Relaxed point defects in Cu2SiTe3 (Cc)

Each is one defect in a periodic cell, named by the atoms that it adds and removes. Nearby atoms may have rearranged, and its site needn't be the most stable one. Unless it was free, the lattice is the bulk crystal's, which may come from another functional.

Si in place of one Cu atom (Cu15Si9Te24, charge +1), relaxed in r2SCAN:
48
Lattice="-5.9922 -6.2978 6.8329 -5.9922 6.2978 6.8329 -8.4619 -6.2978 -6.8792" pbc="T T T"
Te -9.679 -7.37 -3.414
Cu -10.818 -5.255 -2.589
Cu -7.275 -3.195 -2.631
Te -10.841 -1.061 -0.155
Te -7.247 -3.174 -0.076
Te -10.883 -5.296 0.018
Te -3.488 -1.067 0.09
Si -8.425 -5.249 0.746
Cu -8.427 -1.057 0.686
Cu -12.065 -3.133 0.795
Cu -4.841 -3.108 0.817
Cu -1.054 -1.044 0.937
Si -12.201 -7.407 1.092
Te -8.616 -1.079 3.213
Te -15.666 -9.445 3.334
Te -15.616 -5.238 3.281
Te -12.046 -3.154 3.346
Te -12.009 1.069 3.334
Te -4.797 1.05 3.325
Te -8.356 -5.216 3.38
Te -4.847 -3.135 3.36
Te -8.388 3.123 3.391
Te -11.882 -7.373 3.701
Si -6.219 -1.078 3.902
Si -16.92 -7.369 4.048
Si -13.268 -1.091 4.128
Cu -13.197 -5.232 4.242
Cu -16.891 -3.168 4.194
Cu -9.651 -3.184 4.211
Cu -9.58 1.035 4.239
Cu -5.993 3.104 4.237
Si -9.458 -7.392 4.311
Cu -5.939 -5.239 4.274
Te -6.18 -1.041 6.482
Te -13.27 -5.206 6.803
Te -6.048 -5.207 6.83
Te -16.799 -3.145 6.779
Te -9.608 -3.139 6.758
Te -13.15 -1.069 6.766
Te -9.699 1.089 6.786
Te -5.994 3.154 6.785
Si -18.115 -5.238 7.543
Si -10.836 -5.201 7.531
Si -7.287 1.106 7.488
Cu -14.4 -3.075 7.688
Cu -7.217 -3.098 7.653
Cu -10.737 -1.046 7.675
Te -10.866 -1.069 10.221

Si in place of one Cu atom (Cu15Si9Te24, charge +2, atomic moments summing to 0.6 μB), relaxed in r2SCAN:
48
Lattice="-5.9922 -6.2978 6.8329 -5.9922 6.2978 6.8329 -8.4619 -6.2978 -6.8792" pbc="T T T"
Te -9.699 -7.358 -3.469
Cu -10.807 -5.269 -2.563
Si -7.306 -3.276 -2.556
Te -10.835 -1.066 -0.127
Te -3.579 -1.061 -0.059
Te -10.932 -5.245 -0.01
Te -7.284 -3.067 0.07
Si -8.519 -5.275 0.706
Cu -12.032 -7.394 0.8
Cu -12.073 -3.111 0.788
Cu -4.831 -3.101 0.799
Cu -1.149 -1.052 0.856
Cu -8.445 -0.94 0.859
Te -11.786 0.852 3.205
Te -15.758 -9.426 3.336
Te -15.602 -5.208 3.299
Te -8.401 -5.236 3.343
Te -12.016 -3.173 3.335
Te -4.802 -3.172 3.349
Te -12.083 -7.381 3.376
Te -8.436 -1.094 3.407
Te -4.764 1.064 3.365
Si -16.953 -7.28 4.097
Si -13.29 -1.135 4.104
Si -6.017 -1.106 4.126
Si -9.617 -7.419 4.155
Cu -13.186 -5.248 4.247
Cu -16.863 -3.175 4.178
Cu -9.631 -3.192 4.237
Cu -6.017 3.109 4.239
Cu -5.965 -5.236 4.269
Cu -9.418 1.07 4.3
Te -16.832 -3.139 6.724
Te -13.181 -1.07 6.738
Te -13.251 -5.199 6.799
Te -6.053 -5.222 6.83
Te -9.611 -3.136 6.79
Te -5.989 -1.06 6.769
Te -9.662 1.074 6.824
Te -6.001 3.164 6.785
Si -18.079 -5.206 7.422
Si -7.241 1.104 7.534
Si -10.841 -5.202 7.555
Cu -14.446 -3.102 7.61
Cu -7.215 -3.117 7.655
Cu -10.765 -1.049 7.677
Te -14.384 -3.145 10.154
Te -10.887 -1.064 10.229
